Relaxed structures: amorphous SiO2/HfO2 with an oxide layer of 50% Be and 50% W

Each slab has the added oxide between SiO2 below and HfO2 above. Learned potentials melted, quenched and relaxed it. DFT then relaxed only its middle, for up to 12 steps.

A slab (Be4Hf24O112Si24W4), relaxed in r2SCAN:
168
Lattice="10.5 0 0 0 10.5 0 0 0 29" pbc="T T F"
O 9.397 2.346 5.139
O 8.346 4.826 5.146
O 0.727 4.237 5.172
Si 9.644 3.925 5.541
O 1.41 1.772 5.609
O 10.32 10.194 5.63
O 3.377 3.662 5.816
O 6.551 6.678 5.752
Si 10.37 1.303 5.925
Si 1.814 3.294 6.019
O 2.364 9.515 6.134
Si 7.235 5.285 6.262
O 6.019 4.172 6.407
O 4.699 8.564 6.358
Si 0.819 9.331 6.584
O 4.219 6.012 6.677
Si 5.361 7.169 6.744
Si 4.443 4.417 6.8
O 0.429 7.787 6.913
O 9.6 4.135 7.127
Si 3.451 9.07 7.262
O 9.992 1.498 7.506
O 1.483 3.366 7.617
O 7.773 5.666 7.772
O 2.749 7.837 8.1
O 0.869 9.965 8.085
Si 0.24 4.218 8.246
O 4.112 3.984 8.325
Si 1.226 7.245 8.261
O 5.928 7.349 8.272
O 4.053 10.207 8.265
O 0.948 5.666 8.357
Si 10.428 0.563 8.76
Si 7.263 6.714 8.88
O 5.436 1.68 9.047
O 8.326 7.91 9.091
O 6.55 9.846 9.318
O 9.07 10.413 9.28
Si 5.145 0.115 9.377
Si 4.58 2.978 9.47
O 10.307 3.796 9.729
O 0.788 7.713 9.795
Si 8.008 9.351 9.778
O 0.559 1.346 10.021
O 3.264 2.439 10.236
O 6.85 6.068 10.291
O 5.475 3.854 10.475
O 4.524 10.333 10.834
Si 0.139 2.683 10.859
Si 1.168 7.921 11.363
O 2.267 9.106 11.442
O 8.131 9.181 11.37
O 9.291 2.502 11.71
Si 2.893 2.449 11.81
O 1.379 3.051 11.862
Si 6.812 6.421 11.857
Si 3.441 10.039 11.994
Si 5.558 3.731 12.067
O 1.733 6.605 12.118
O 8.367 6.66 12.264
O 6.014 7.761 12.256
O 10.39 8.394 12.263
O 6.719 2.69 12.448
O 2.839 0.973 12.451
Si 8.815 8.22 12.496
O 4.066 3.308 12.569
O 6.099 5.167 12.659
Si 8.274 2.802 12.921
O 6.511 0.221 12.98
O 4.192 9.358 13.274
O 8.421 4.253 13.607
W 6.076 9.204 13.563
Si 2.047 6.272 13.696
O 3.618 6.155 13.941
O 8.071 8.584 13.906
O 8.559 1.734 14.112
O 1.241 5.001 14.211
Be 1.442 3.61 14.648
O 1.488 7.629 14.586
Be 4.498 6.828 14.938
O 0.401 2.547 15.027
O 2.845 2.949 15.036
Hf 7.144 4.886 14.976
O 6.046 6.602 15.05
O 5.564 3.645 15.347
O 6.109 9.268 15.341
W 9.357 2.064 15.788
O 3.759 7.797 15.946
O 4.79 1.067 16.082
W 4.192 2.736 16.133
W 2.078 8.477 16.111
O 1.55 10.199 16.068
O 8.275 3.417 16.239
O 8.776 0.438 16.298
O 8.173 5.948 16.318
Hf 7.38 7.897 16.353
O 1.082 7.805 17.397
O 4.019 4.002 17.517
O 10.293 2.104 17.621
Be 8.244 4.973 17.611
O 8.741 8.194 17.734
O 3.187 1.742 17.812
O 6.163 7.203 17.76
O 3.224 9.551 17.793
O 6.696 9.697 17.845
O 6.593 1.686 18.028
Hf 1.529 0.346 18.22
Hf 4.982 0.295 18.174
O 6.799 4.577 18.189
Hf 8.327 0.391 18.348
Hf 5.028 5.671 18.443
O 3.143 6.438 18.424
O 10.206 10.152 18.374
O 9.338 4.603 18.602
Be 1.849 5.842 19.043
O 1.617 4.319 19.229
Hf 3.221 3.062 19.433
Hf 10.312 3.191 19.363
Hf 10.055 8.324 19.38
Hf 6.579 3.033 19.47
Hf 3.193 8.265 19.478
Hf 6.83 8.267 19.48
O 4.924 9.43 19.655
O 1.587 9.468 19.708
O 4.881 1.678 19.842
O 1.509 1.76 19.818
O 8.472 2.008 19.803
O 4.873 4.232 19.882
O 1.242 6.937 19.933
O 8.322 9.647 19.924
O 5.079 6.948 20.004
O 8.431 7.05 19.991
O 3.181 2.906 21.571
O 6.681 2.908 21.572
O 10.175 2.91 21.573
O 3.18 8.158 21.583
O 6.682 8.16 21.584
O 10.174 8.162 21.585
O 3.182 0.379 21.768
O 6.683 0.38 21.772
O 10.182 0.382 21.772
O 3.183 5.633 21.775
O 6.685 5.633 21.776
O 10.183 5.635 21.779
Hf 1.432 1.496 22.054
Hf 4.934 1.494 22.054
Hf 8.432 1.498 22.057
Hf 1.433 6.748 22.068
Hf 4.935 6.746 22.068
Hf 8.432 6.751 22.072
Hf 3.183 4.157 23.157
Hf 6.684 4.157 23.159
Hf 10.183 4.159 23.16
Hf 3.183 9.413 23.163
Hf 6.683 9.412 23.166
Hf 10.182 9.415 23.167
O 1.432 2.865 23.525
O 4.933 2.864 23.526
O 8.431 2.865 23.532
O 1.43 8.118 23.538
O 4.932 8.117 23.54
O 8.43 8.119 23.546
O 1.434 0.06 23.585
O 4.931 0.06 23.586
O 8.433 0.062 23.588
O 1.436 5.305 23.591
O 4.933 5.304 23.59
O 8.434 5.306 23.592

A slab (Be4Hf24O112Si24W4), relaxed in r2SCAN:
168
Lattice="10.5 0 0 0 10.5 0 0 0 29" pbc="T T F"
O 9.19 0.723 5.172
O 6.332 1.3 5.151
O 3.861 0.31 5.314
O 1.359 10.039 5.398
O 3.289 8.157 5.578
O 3.444 5.372 5.731
Si 7.74 1.018 5.925
Si 10.483 0.13 6.043
Si 4.929 1.329 6.005
Si 2.856 9.693 5.96
O 4.402 2.863 6.085
Si 3.821 6.833 6.357
O 5.456 6.79 6.374
O 7.414 4.981 6.644
O 1.947 3.514 6.73
Si 3.469 4.04 6.68
O 8.003 7.577 6.74
O 7.447 10.14 6.707
O 0.426 1.409 6.913
O 7.867 2.301 6.912
O 9.841 3.925 6.878
O 9.927 9.384 6.916
Si 6.879 6.454 7.069
Si 0.567 2.962 7.304
Si 8.284 3.799 7.34
Si 8.409 9.022 7.345
O 5.157 0.792 7.538
O 3.045 9.826 7.591
O 3.082 6.84 7.835
O 3.98 4.497 8.185
O 5.314 8.679 8.358
Si 4.472 10.071 8.364
O 6.716 6.516 8.688
O 0.556 2.949 8.922
O 8.104 3.951 8.931
Si 2.982 5.591 8.892
O 8.279 9.181 8.937
O 1.416 5.26 8.996
Si 5.982 7.709 9.517
O 4.148 10.498 9.88
Si 0.896 4.102 10.02
Si 7.363 3.704 10.376
O 4.879 6.956 10.384
O 5.894 4.392 10.486
O 3.308 5.212 10.456
Si 8.372 8.876 10.498
O 7.385 2.085 10.602
O 1.655 0.67 10.717
O 6.861 8.323 10.726
O 10.352 4.949 10.93
O 9.529 7.891 10.903
Si 4.798 5.468 11.007
Si 3.033 10.343 11.036
O 1.658 3.235 11.188
O 8.507 10.253 11.302
O 2.621 8.861 11.399
O 9.91 1.938 11.468
Si 8.419 1.308 11.581
Si 1.014 1.82 11.646
O 8.1 4.229 11.745
Si 9.535 4.714 12.298
Be 9.978 7.551 12.255
O 3.653 0.662 12.362
O 4.775 5.54 12.614
Be 2.083 8.395 12.726
O 9.216 6.253 12.935
O 7.919 1.431 13.111
O 1.36 1.465 13.234
O 0.345 8.199 13.303
O 10.27 4.008 13.529
O 2.657 7.144 13.473
O 5.339 9.558 13.555
Si 2.714 0.614 13.66
Si 3.958 6.28 13.79
O 2.295 9.588 14.003
O 7.619 7.801 14.235
Si 8.214 1.196 14.653
O 5.062 7.177 14.704
Be 0.599 4.4 14.788
W 6.24 8.875 14.812
W 9.109 6.622 14.852
O 3.568 5.237 14.971
O 9.723 0.976 15.13
O 3.013 1.277 15.124
O 0.342 6.039 15.066
Hf 1.194 8.312 15.176
O 7.331 10.417 15.187
O 7.786 2.679 15.279
O 8.242 5.356 15.632
O 1.261 3.427 15.798
Hf 0.926 1.431 15.956
O 5.198 2.58 16.007
O 9.502 8.069 15.961
Be 3.791 1.974 16.248
O 2.532 7.562 16.411
W 6.628 3.485 16.459
Hf 4.208 6.322 16.509
O 5.479 8.923 16.491
O 1.216 9.873 16.547
O 5.988 5.132 16.753
O 3.202 2.081 17.644
O 0.433 2.041 17.776
O 0.263 5.034 17.844
O 3.332 5.025 17.764
O 7.11 2.768 17.979
O 7.064 7.605 18.004
Hf 1.71 3.787 18.067
Hf 8.917 8.641 18.12
O 3.925 9.959 18.11
O 0.265 7.794 18.196
Hf 2.154 8.738 18.217
O 7.12 10.116 18.215
O 4.136 7.505 18.284
W 5.568 9.047 18.535
O 9.522 10.301 18.858
Hf 3.589 1.139 19.446
O 1.848 10.4 19.424
Hf 0.079 6.141 19.471
Hf 0.177 1.177 19.566
Hf 7.058 1.338 19.565
O 8.785 5.216 19.59
Hf 7.154 6.255 19.614
O 5.433 5.304 19.717
Hf 3.574 5.991 19.654
O 1.818 4.993 19.839
O 5.415 10.425 19.845
O 1.959 2.436 19.936
O 2.111 7.609 19.946
O 8.875 2.168 20.04
O 5.373 2.353 19.974
O 8.849 7.765 19.951
O 5.716 7.98 20.048
O 0.181 1.292 21.657
O 3.677 1.293 21.659
O 7.18 1.292 21.659
O 0.181 6.543 21.662
O 3.678 6.542 21.663
O 7.177 6.544 21.662
O 0.178 3.814 21.85
O 3.679 3.815 21.855
O 7.179 3.815 21.853
O 0.178 9.064 21.853
O 3.682 9.067 21.852
O 7.178 9.064 21.856
Hf 1.928 2.696 22.143
Hf 5.428 2.697 22.143
Hf 8.929 2.696 22.143
Hf 1.93 7.947 22.146
Hf 5.427 7.945 22.149
Hf 8.929 7.946 22.147
Hf 0.179 0.031 23.239
Hf 3.68 0.031 23.24
Hf 7.179 0.03 23.241
Hf 0.179 5.28 23.241
Hf 3.678 5.28 23.244
Hf 7.179 5.28 23.242
O 1.927 1.32 23.616
O 5.43 1.315 23.61
O 8.929 1.316 23.612
O 1.929 6.571 23.618
O 5.426 6.566 23.618
O 8.929 6.567 23.616
O 1.926 4.129 23.67
O 5.43 4.125 23.672
O 8.929 4.127 23.67
O 1.93 9.381 23.669
O 5.428 9.374 23.677
O 8.93 9.377 23.673

A slab (Be4Hf24O112Si24W4), relaxed in r2SCAN:
168
Lattice="10.5 0 0 0 10.5 0 0 0 29" pbc="T T F"
O 3.067 4.83 5.138
O 4.667 7.1 5.206
O 5.625 4.54 5.258
O 2.52 8.545 5.333
O 5.421 1.825 5.519
O 1.335 2.779 5.548
O 0.708 10.421 5.59
Si 4.436 5.567 5.652
O 0.04 7.7 5.668
O 4.965 9.688 5.651
O 9.241 5.176 5.778
Si 4.02 8.399 5.942
O 3.071 0.876 6.039
O 7.597 3.036 6.017
Si 5.995 3.208 6.123
Si 1.106 8.886 6.051
Si 1.522 1.25 6.153
Si 2.011 4.146 6.18
Si 4.64 0.647 6.284
Si 10.241 6.297 6.446
O 1.077 5.396 6.634
Si 8.636 4.002 6.748
O 4.352 5.691 7.273
O 9.753 3.099 7.489
O 2.792 3.655 7.533
O 5.402 3.393 7.647
O 3.855 8.33 7.572
O 1.115 1.322 7.698
O 1.316 8.785 7.677
O 5.012 0.699 7.869
O 7.817 4.798 7.904
O 9.558 6.74 7.865
Si 4.153 4.334 8.132
Si 10.461 2.067 8.507
Si 2.661 8.774 8.594
Si 8.626 5.834 8.834
O 9.469 0.855 9.062
O 2.966 10.23 9.208
Si 4.202 0.737 9.264
O 7.667 6.971 9.472
O 4.192 4.567 9.726
O 2.562 7.702 9.803
O 3.674 2.109 9.895
O 0.525 2.763 9.887
O 9.562 5.152 9.934
O 5.424 0.314 10.312
Si 9.117 0.225 10.552
O 9.088 9.048 10.628
Be 6.533 1.526 10.744
Si 4.478 3.298 10.718
O 6.015 2.906 10.808
Si 8.014 7.797 10.825
O 7.7 0.716 11.048
O 6.613 8.494 11.226
Si 2.951 7.861 11.38
O 4.026 9.066 11.425
Si 5.512 9.619 11.445
Si 0.223 2.507 11.489
Si 9.604 5.346 11.539
O 10.163 0.979 11.573
O 8.436 6.517 11.815
O 9.758 3.769 12.013
O 0.374 6.127 12.145
O 3.884 3.488 12.217
O 3.626 6.637 12.155
O 1.617 8.39 12.157
O 1.534 2.453 12.464
O 5.652 10.365 12.89
Si 0.636 7.461 13.034
Si 2.725 3.153 13.289
Be 4.472 6.785 13.384
O 9.808 8.28 13.524
O 5.726 7.711 13.643
O 2.111 4.476 13.96
O 1.397 6.945 14.365
W 5.486 9.307 14.429
O 3.373 2.405 14.639
O 3.766 9.02 14.724
O 3.92 6.336 14.784
O 7.443 9.517 14.848
Si 2.361 5.76 14.853
O 10.359 0.062 14.962
W 9.364 9.206 15.139
O 5.298 0.65 15.458
O 7.751 1.578 15.815
O 5.813 3.365 16.139
O 10.229 7.994 16.111
W 4.105 1.938 16.327
O 8.749 4.243 16.336
O 2.28 5.64 16.445
O 5.605 8.719 16.396
Hf 3.88 7.613 16.517
W 7.475 3.081 16.761
Hf 6.783 0.002 16.875
O 2.869 0.776 16.857
O 8.688 9.835 16.948
O 2.28 8.512 17.087
Be 0.765 7.945 17.281
O 3.606 3.244 17.56
O 5.211 1.287 17.868
O 8.007 6.736 18.138
O 7.798 1.606 18.214
O 0.532 4.036 18.281
O 0.572 6.606 18.268
O 3.913 6.573 18.254
O 7.42 4.035 18.446
Hf 2.246 5.105 18.438
O 0.371 9.131 18.369
O 0.488 1.105 18.51
Hf 9.22 5.139 18.47
Hf 2.155 10.16 18.566
O 6.916 9.539 18.828
Hf 9.298 10.426 18.787
O 4.25 9.398 18.923
Be 5.555 10.185 19.331
Hf 4.193 2.318 19.629
Hf 7.565 7.683 19.738
Hf 0.61 2.628 19.82
O 2.474 3.544 19.808
Hf 7.508 2.658 20.044
O 9.307 3.634 19.969
Hf 0.415 7.715 19.993
Hf 3.878 7.661 19.97
O 2.476 1.015 20.126
O 5.647 3.421 20.137
O 2.129 8.759 20.091
O 9.201 8.849 20.09
O 2.246 6.248 20.243
O 5.687 0.876 20.302
O 9.277 6.284 20.278
O 5.755 7.023 20.327
O 9.152 1.172 20.367
O 0.504 4.57 21.919
O 4.001 4.568 21.92
O 7.501 4.569 21.918
O 0.503 9.82 21.917
O 4.001 9.818 21.918
O 7.503 9.819 21.916
O 0.504 1.847 22.112
O 4.003 1.846 22.113
O 7.502 1.846 22.111
O 0.504 7.096 22.112
O 4.003 7.095 22.115
O 7.504 7.095 22.111
Hf 2.252 0.733 22.402
Hf 5.752 0.733 22.401
Hf 9.253 0.734 22.4
Hf 2.252 5.982 22.404
Hf 5.753 5.982 22.403
Hf 9.254 5.983 22.403
Hf 0.504 3.318 23.501
Hf 4.003 3.318 23.503
Hf 7.503 3.318 23.502
Hf 0.503 8.57 23.502
Hf 4.004 8.568 23.503
Hf 7.504 8.569 23.499
O 2.254 2.171 23.926
O 5.753 2.172 23.926
O 9.252 2.171 23.925
O 2.25 4.613 23.878
O 5.752 4.614 23.878
O 9.253 4.612 23.875
O 2.253 7.422 23.928
O 5.754 7.423 23.925
O 9.253 7.421 23.927
O 2.251 9.863 23.876
O 5.754 9.864 23.875
O 9.251 9.863 23.873

A slab (Be4Hf24O112Si24W4), relaxed in r2SCAN:
168
Lattice="10.5 0 0 0 10.5 0 0 0 29" pbc="T T F"
O 4.816 9.271 5.173
O 5.303 1.534 5.299
O 2.946 6.941 5.396
O 7.318 10.379 5.384
O 1.127 8.597 5.487
O 5.71 4.229 5.6
Si 5.718 0.02 5.746
O 1.994 0.681 5.816
O 5.503 6.865 5.881
Si 4.252 7.87 5.888
O 0.053 6.23 5.963
O 3.381 3.003 6.147
O 7.854 5.862 6.098
Si 1.434 7.113 6.082
O 9.991 10.393 6.09
Si 5.011 2.874 6.181
O 0.699 2.908 6.256
Si 1.025 9.971 6.315
Si 8.499 0.38 6.396
O 8.59 2.023 6.373
Si 6.28 5.552 6.387
Si 2.096 2.129 6.572
Si 9.253 5.872 6.931
Si 9.8 2.844 7.103
O 5.594 0.103 7.369
O 3.852 8.416 7.355
O 9.397 4.352 7.469
O 5.571 2.79 7.725
O 1.685 7.072 7.701
O 1.512 9.627 7.845
O 8.112 10.235 7.839
O 6.005 5.307 7.988
O 2.183 1.842 8.177
O 9.069 6.907 8.194
Si 2.499 8.381 8.237
O 10.091 1.973 8.44
Si 6.66 10.375 8.551
Si 5.738 3.947 8.864
O 6.284 8.978 9.229
Si 0.97 1.716 9.286
O 6.706 1 9.7
O 4.386 4.151 9.727
Si 9.188 7.284 9.75
O 2.925 8.247 9.802
O 9.971 8.7 9.835
O 6.98 3.752 9.878
O 0.903 0.357 10.204
O 1.123 2.928 10.339
O 9.921 6.011 10.433
O 7.818 7.485 10.621
Si 6.571 8.513 10.742
Si 10.21 9.946 10.849
O 8.998 0.514 10.98
Si 7.415 0.772 11.152
Si 3.649 7.689 11.168
O 5.266 7.763 11.231
Si 4.15 4.625 11.265
O 3.448 6.084 11.305
Si 7.004 3.712 11.507
O 6.838 9.831 11.688
Si 1.474 3.339 11.846
O 3.04 3.685 11.945
Si 9.678 5.386 11.907
O 7.098 2.139 11.965
O 5.605 4.415 12.005
O 8.317 4.504 12.022
O 0.477 4.517 12.307
O 10.408 9.214 12.301
O 3.124 8.525 12.435
O 1.269 2.108 12.895
O 9.592 6.643 12.911
Si 10.136 8.095 13.452
O 9.039 1.55 14.232
O 1.093 7.755 14.159
Hf 2.769 9.278 14.22
O 3.775 0.51 14.331
O 1.218 10.457 14.467
W 1.815 1.717 14.623
O 3.188 3.015 14.619
O 9.086 8.339 14.64
O 6.486 2.105 15.11
O 7.328 6.174 15.104
Be 8.688 6.95 15.161
O 4.69 5.373 15.274
O 0.699 2.485 15.642
Be 3.383 4.363 15.571
W 8.189 1.93 15.653
Hf 4.513 1.786 15.892
O 2.222 5.342 16.007
O 9.752 6.21 16.06
Hf 1.176 7.004 16.066
O 2.683 8.492 16.102
W 6.016 5.994 16.293
O 8.735 3.518 16.36
O 2.785 0.875 16.556
O 5.712 7.671 16.683
O 8.481 0.617 16.905
O 3.639 3.428 16.927
O 6.08 4.021 17.023
O 5.551 0.678 17.099
Hf 9.542 4.888 17.639
O 0.523 8.524 17.564
O 7.556 5.795 17.836
Hf 2.365 9.821 17.762
O 0.882 5.974 17.933
O 7.833 8.718 17.955
O 0.694 0.514 18.064
Hf 2.55 4.607 18.145
O 4.257 5.846 18.11
Hf 9.523 9.863 18.219
O 0.359 3.517 18.338
O 4.185 9.13 18.326
Hf 6.069 9.725 18.254
W 6.281 3.937 18.803
O 7.731 2.937 19.105
O 5.036 2.838 19.334
Hf 0.909 1.934 19.426
Hf 7.802 7.209 19.399
Hf 4.062 7.361 19.432
Hf 0.691 7.243 19.485
O 2.264 8.427 19.507
O 2.565 3.147 19.593
O 9.431 5.778 19.68
O 5.989 8.024 19.671
O 9.523 8.411 19.746
O 6.512 0.435 19.785
O 2.649 0.723 19.792
O 9.329 0.766 19.8
Be 7.791 1.431 19.932
O 6.199 5.396 19.93
O 2.454 5.889 19.919
Be 3.668 2.063 19.982
O 0.754 1.694 21.523
O 4.254 1.699 21.517
O 7.75 1.695 21.518
O 0.751 6.945 21.527
O 4.256 6.949 21.525
O 7.751 6.945 21.527
O 0.754 4.418 21.718
O 4.248 4.422 21.719
O 7.75 4.421 21.719
O 0.751 9.669 21.714
O 4.25 9.673 21.722
O 7.752 9.668 21.717
Hf 2.5 0.285 22.004
Hf 6.002 0.283 22.005
Hf 9.501 0.284 22.004
Hf 2.501 5.533 22.012
Hf 6 5.535 22.012
Hf 9.503 5.535 22.01
Hf 0.752 2.948 23.105
Hf 4.251 2.946 23.104
Hf 7.749 2.948 23.102
Hf 0.752 8.201 23.106
Hf 4.251 8.199 23.109
Hf 7.752 8.197 23.109
O 2.509 1.653 23.477
O 6.003 1.653 23.477
O 9.494 1.656 23.474
O 2.499 4.093 23.537
O 5.997 4.093 23.533
O 9.503 4.095 23.53
O 2.507 6.905 23.481
O 6.001 6.902 23.487
O 9.503 6.905 23.483
O 2.497 9.346 23.531
O 6.002 9.342 23.53
O 9.502 9.346 23.53

A slab (Be4Hf24O112Si24W4), relaxed in r2SCAN:
168
Lattice="10.5 0 0 0 10.5 0 0 0 29" pbc="T T F"
O 3.835 1.949 5.192
O 5.42 7.312 5.191
O 4.566 9.791 5.274
O 4.214 4.76 5.439
O 7.179 9.641 5.353
O 2.009 0.063 5.626
O 2.869 7.014 5.73
O 0.617 8.298 5.683
O 9.753 10.49 5.684
Si 3.579 0.453 5.835
O 0.619 5.64 5.818
Si 5.799 8.831 5.757
Si 4.319 6.324 5.934
O 7.817 1.751 6.042
Si 3.627 3.347 6.038
Si 8.202 0.136 6.164
O 2.006 3.444 6.216
Si 0.658 9.84 6.18
O 9.778 3.491 6.326
Si 1.352 7.005 6.279
Si 0.667 4.243 6.648
Si 8.435 2.931 7.026
O 3.978 0.544 7.413
O 4.425 3.103 7.434
O 5.976 8.555 7.35
O 7.401 4.099 7.549
O 4.625 6.351 7.537
O 0.725 9.852 7.789
O 8.092 10.269 7.759
O 1.272 7.04 7.912
O 0.771 4.534 8.247
Si 4.677 1.736 8.272
O 8.822 2.155 8.393
Si 5.634 7.336 8.363
O 6.238 1.427 8.596
Si 7.788 0.97 8.807
O 6.863 6.361 8.813
Si 7.353 4.86 9.008
Si 1.406 5.839 8.984
Si 1.147 9.841 9.346
O 2.921 6.038 9.522
O 1.666 0.834 9.674
O 8.8 5.04 9.689
O 4.802 7.873 9.655
O 2.239 8.671 9.73
O 4.046 1.727 9.768
O 6.37 4.182 10.101
Si 3.293 7.508 10.164
O 10.239 9.689 10.159
O 8.007 0.508 10.329
O 0.596 5.993 10.342
Si 2.845 1.214 10.743
Si 9.739 5.397 10.947
Si 9.265 10.463 11.189
O 2.474 2.555 11.623
O 9.985 3.962 11.677
Si 6.267 4.346 11.72
O 2.965 10.474 11.729
O 3.321 7.181 11.775
O 9.915 1.259 11.943
O 9.392 6.644 11.947
O 4.88 5.08 12.126
O 6.265 2.805 12.248
Be 10.05 8.104 12.158
O 8.8 9.275 12.237
O 0.85 8.677 12.419
O 7.46 5.082 12.452
Si 9.995 2.699 12.647
Be 1.995 9.608 12.63
Si 3.619 5.881 12.682
O 2.479 4.769 13.012
O 7.283 0.592 13.113
Si 2.326 3.126 13.115
Be 8.366 6.171 13.09
Si 7.056 2.116 13.455
O 5.498 9.031 13.536
O 0.782 2.82 13.615
O 8.624 2.823 13.671
O 7.699 7.47 13.675
W 7.308 9.212 13.675
O 2.449 9.765 14.124
O 3.333 2.518 14.227
O 3.84 6.565 14.218
O 9.293 5.433 14.321
Be 8.614 4.094 14.651
O 6.342 2.509 14.846
Hf 3.993 9.184 14.862
O 7.634 9.595 15.307
Hf 4.597 2.252 15.721
O 1.451 5.387 15.677
O 4.578 0.312 15.772
W 3.138 5.838 15.849
O 4.132 4.396 15.873
O 8.484 4.15 16.221
Hf 9.739 5.833 16.203
O 3.098 7.814 16.212
O 8.485 7.241 16.439
O 7.731 1.334 17.136
O 3.435 1.895 17.681
O 5.692 2.932 17.661
O 0.639 6.708 17.735
O 3.364 5.994 17.763
Hf 7.347 4.062 17.912
O 0.944 1.784 17.953
O 6.263 5.938 17.964
O 6.381 9.318 18.037
O 8.846 9.369 17.963
O 1.158 9.627 18.038
Hf 2.379 7.835 18.131
O 3.537 9.66 18.077
Hf 7.693 7.459 18.217
W 7.655 0.228 18.414
O 8.83 5.589 18.366
W 2.362 0.667 18.492
O 8.635 3.061 18.992
Hf 4.768 2.631 19.446
Hf 4.845 5.834 19.444
Hf 10.338 2.419 19.518
Hf 10.398 6.061 19.504
Hf 4.971 9.334 19.543
Hf 10.248 9.355 19.505
O 3.797 7.66 19.609
O 9.038 0.588 19.684
O 3.706 4.199 19.692
O 6.319 0.686 19.779
O 9.083 7.679 19.753
O 3.624 0.815 19.914
O 0.71 4.21 19.911
O 6.271 4.167 19.924
O 1.109 0.626 20.049
O 6.287 7.697 19.983
O 1.146 7.751 19.984
O 10.398 2.436 21.632
O 5.144 2.452 21.631
O 5.147 5.941 21.631
O 10.402 5.939 21.634
O 5.145 9.439 21.624
O 10.395 9.445 21.627
O 2.422 2.446 21.831
O 7.672 2.445 21.826
O 2.425 5.943 21.827
O 7.677 5.939 21.82
O 2.422 9.444 21.819
O 7.669 9.441 21.83
Hf 1.307 0.693 22.113
Hf 6.56 0.694 22.113
Hf 1.309 4.194 22.118
Hf 6.556 4.194 22.116
Hf 1.31 7.694 22.111
Hf 6.558 7.689 22.112
Hf 3.893 2.445 23.217
Hf 9.143 2.441 23.215
Hf 3.894 5.944 23.216
Hf 9.142 5.939 23.214
Hf 3.893 9.443 23.207
Hf 9.145 9.44 23.212
O 2.746 0.692 23.638
O 5.185 0.695 23.579
O 7.996 0.694 23.64
O 10.436 0.689 23.586
O 2.745 4.197 23.648
O 5.187 4.196 23.591
O 7.995 4.194 23.642
O 10.436 4.189 23.588
O 2.746 7.697 23.638
O 5.187 7.694 23.584
O 7.996 7.686 23.64
O 10.437 7.696 23.581
